Relaxed crystal structures

LiAuGe (F-43m), relaxed in r2SCAN:
{"group": "F-43m", "cell": {"a": 6.011}, "sites": [["Li", "4b", 0.5, 0.5, 0.5], ["Au", "4c", 0.25, 0.25, 0.25], ["Ge", "4a", 0, 0, 0]]}

LiMg3Au4Ge4 (P-43m), relaxed in r2SCAN:
{"group": "P-43m", "cell": {"a": 6.15}, "sites": [["Li", "1b", 0.5, 0.5, 0.5], ["Mg", "3d", 0.5, 0, 0], ["Au", "4e", 0.2533, 0.2533, 0.2533], ["Ge", "1a", 0, 0, 0], ["Ge", "3c", 0, 0.5, 0.5]]}

MgAuGe (Imm2), no spin, relaxed in r2SCAN:
{"group": "Imm2", "cell": {"a": 4.269, "b": 6.534, "c": 7.933}, "sites": [["Mg", "2a", 0, 0, 0.53], ["Mg", "2b", 0, 0.5, 0.4307], ["Au", "4d", 0, 0.2371, 0.1267], ["Ge", "4d", 0, 0.307, 0.8082]]}

Li3Au3GeSb2 (Imm2), relaxed in r2SCAN:
{"group": "Imm2", "cell": {"a": 4.385, "b": 13.169, "c": 6.249}, "sites": [["Li", "2a", 0, 0, 0.5], ["Li", "4d", 0, 0.3306, 0.487], ["Au", "2b", 0, 0.5, 0.264], ["Au", "4d", 0, 0.1585, 0.2283], ["Ge", "2a", 0, 0, -0.0113], ["Sb", "4d", 0, 0.3348, -0.0082]]}

Li3Au3GeBi2 (Imm2), relaxed in r2SCAN:
{"group": "Imm2", "cell": {"a": 4.509, "b": 12.96, "c": 6.542}, "sites": [["Li", "2a", 0, 0, 0.5], ["Li", "4d", 0, 0.33, 0.4611], ["Au", "2b", 0, 0.5, 0.245], ["Au", "4d", 0, 0.1452, 0.1946], ["Ge", "2a", 0, 0, -0.0656], ["Bi", "4d", 0, 0.3318, -0.0398]]}

LiMg3Au4Ge4 (I-42m), no spin, relaxed in r2SCAN:
{"group": "I-42m", "cell": {"a": 6.171, "c": 12.222}, "sites": [["Li", "2a", 0, 0, 0], ["Mg", "2b", 0, 0, 0.5], ["Mg", "4d", 0, 0.5, 0.25], ["Au", "8i", 0.2467, 0.2467, 0.1232], ["Ge", "4c", 0, 0.5, 0], ["Ge", "4e", 0, 0, 0.2479]]}

LiMg4Au5Ge5 (I-4), relaxed in r2SCAN:
{"group": "I-4", "cell": {"a": 9.762, "c": 6.126}, "sites": [["Li", "2a", 0, 0, 0], ["Mg", "8g", 0.4004, 0.2006, 0.001], ["Au", "8g", 0.1972, 0.099, 0.2467], ["Au", "2c", 0, 0.5, 0.25], ["Ge", "2b", 0, 0, 0.5], ["Ge", "8g", 0.4008, 0.2027, 0.4999]]}

LiAu3Al4Ge (Imm2), relaxed in PBEsol:
{"group": "Imm2", "cell": {"a": 4.271, "b": 12.77, "c": 5.993}, "sites": [["Li", "2a", 0, 0, 0.5], ["Al", "4d", 0, 0.3308, 0.4965], ["Au", "2b", 0, 0.5, 0.2536], ["Au", "4d", 0, 0.1717, 0.2429], ["Ge", "2a", 0, 0, 0.0061], ["Al", "4d", 0, 0.3403, -0.0078]]}

LiMg4Au5Ge5 (I-4), relaxed in PBEsol:
{"group": "I-4", "cell": {"a": 9.734, "c": 6.119}, "sites": [["Li", "2a", 0, 0, 0], ["Mg", "8g", 0.4004, 0.2005, 0.0012], ["Au", "8g", 0.1969, 0.0989, 0.2466], ["Au", "2c", 0, 0.5, 0.25], ["Ge", "2b", 0, 0, 0.5], ["Ge", "8g", 0.4008, 0.2028, 0.4997]]}

LiMg4Au5Ge5 (Imm2), relaxed in r2SCAN:
{"group": "Imm2", "cell": {"a": 4.337, "b": 21.876, "c": 6.162}, "sites": [["Li", "2a", 0, 0, 0.5], ["Mg", "4d", 0, 0.1989, 0.4937], ["Mg", "4d", 0, 0.4004, 0.4967], ["Au", "4d", 0, 0.0978, 0.2514], ["Au", "4d", 0, 0.3002, 0.2467], ["Au", "2b", 0, 0.5, 0.2447], ["Ge", "2a", 0, 0, -0.0016], ["Ge", "4d", 0, 0.1997, -0.0008], ["Ge", "4d", 0, 0.4024, -0.0013]]}

LiMg4Au5Ge5 (P63mc), relaxed in r2SCAN:
{"group": "P6_3mc", "cell": {"a": 4.355, "c": 35.407}, "sites": [["Li", "2b", "1/3", "2/3", 0.465], ["Mg", "2b", "1/3", "2/3", 0.0711], ["Mg", "2a", 0, 0, 0.1718], ["Mg", "2b", "1/3", "2/3", 0.7731], ["Mg", "2b", "1/3", "2/3", 0.3741], ["Au", "2b", "1/3", "2/3", -0.004], ["Au", "2a", 0, 0, 0.0961], ["Au", "2b", "1/3", "2/3", 0.6975], ["Au", "2b", "1/3", "2/3", 0.299], ["Au", "2a", 0, 0, 0.4032], ["Ge", "2a", 0, 0, 0.0198], ["Ge", "2b", "1/3", "2/3", 0.6212], ["Ge", "2b", "1/3", "2/3", 0.2229], ["Ge", "2a", 0, 0, 0.3237], ["Ge", "2b", "1/3", "2/3", 0.923]]}
